Relaxed surfaces of GaMoAl (I41/amd)

Miller indices refer to the conventional cell with roughly a = 3.7 Å, c = 27.0 Å. A slab's termination, or an adsorbate's site, needn't be the most stable one. Unless it was free, the lattice is the bulk crystal's, which may come from another functional.

A (001) slab (4 Al, 4 Ga and 4 Mo atoms), relaxed in RPBE:
12
Lattice="3.7029 0 0 0 3.7029 0 0 0 26.3856" pbc="T T F"
Al 0 0 7.276
Mo 1.851 1.851 7.742
Ga 1.851 0 9.757
Ga 0 1.851 9.772
Mo 0 0 11.883
Al 1.851 1.851 12.272
Al 0 1.851 14.113
Mo 1.851 0 14.503
Ga 0 0 16.629
Ga 1.851 1.851 16.614
Mo 0 1.851 18.643
Al 1.851 0 19.109

A (001) slab with H added as an adsorbate (8 Al, 8 Ga, 1 H and 8 Mo atoms), relaxed in RPBE with the first 16 atoms held:
25
Lattice="3.7029 3.7029 0 -3.7029 3.7029 0 0 0 26.3856" pbc="T T F"
Al 0 0 6.026
Al 0 3.703 6.026
Mo -1.851 1.851 6.492
Mo 1.851 1.851 6.492
Ga 0 1.851 8.522
Ga -1.851 3.703 8.507
Ga 1.851 3.703 8.507
Ga 0 5.554 8.522
Mo 0 0 10.633
Mo 0 3.703 10.633
Al -1.851 1.851 11.022
Al 1.851 1.851 11.022
Al 0 1.851 12.863
Al 0 5.554 12.863
Mo -1.851 3.703 13.253
Mo 1.851 3.703 13.253
Ga 0 3.706 15.397
Ga -1.847 5.553 15.388
Ga 1.847 5.553 15.388
Ga 0 7.401 15.396
Mo 0 1.851 17.441
Mo 0 5.554 17.378
Al -1.852 3.702 17.938
Al 1.852 3.702 17.938
H 0 1.851 19.196

A (001) slab with H added as an adsorbate (8 Al, 8 Ga, 1 H and 8 Mo atoms), relaxed in RPBE with the first 16 atoms held:
25
Lattice="3.7029 3.7029 0 -3.7029 3.7029 0 0 0 26.3856" pbc="T T F"
Al 0 0 6.026
Al 0 3.703 6.026
Mo -1.851 1.851 6.492
Mo 1.851 1.851 6.492
Ga 0 1.851 8.522
Ga -1.851 3.703 8.507
Ga 1.851 3.703 8.507
Ga 0 5.554 8.522
Mo 0 0 10.633
Mo 0 3.703 10.633
Al -1.851 1.851 11.022
Al 1.851 1.851 11.022
Al 0 1.851 12.863
Al 0 5.554 12.863
Mo -1.851 3.703 13.253
Mo 1.851 3.703 13.253
Ga -1.851 1.851 15.32
Ga 1.851 1.851 15.335
Ga 0 0 15.379
Ga 0 3.703 15.379
Mo -0.089 1.851 17.402
Mo 0.089 5.554 17.402
Al 1.851 3.572 17.903
Al -1.851 3.833 17.903
H -1.851 1.851 18.415
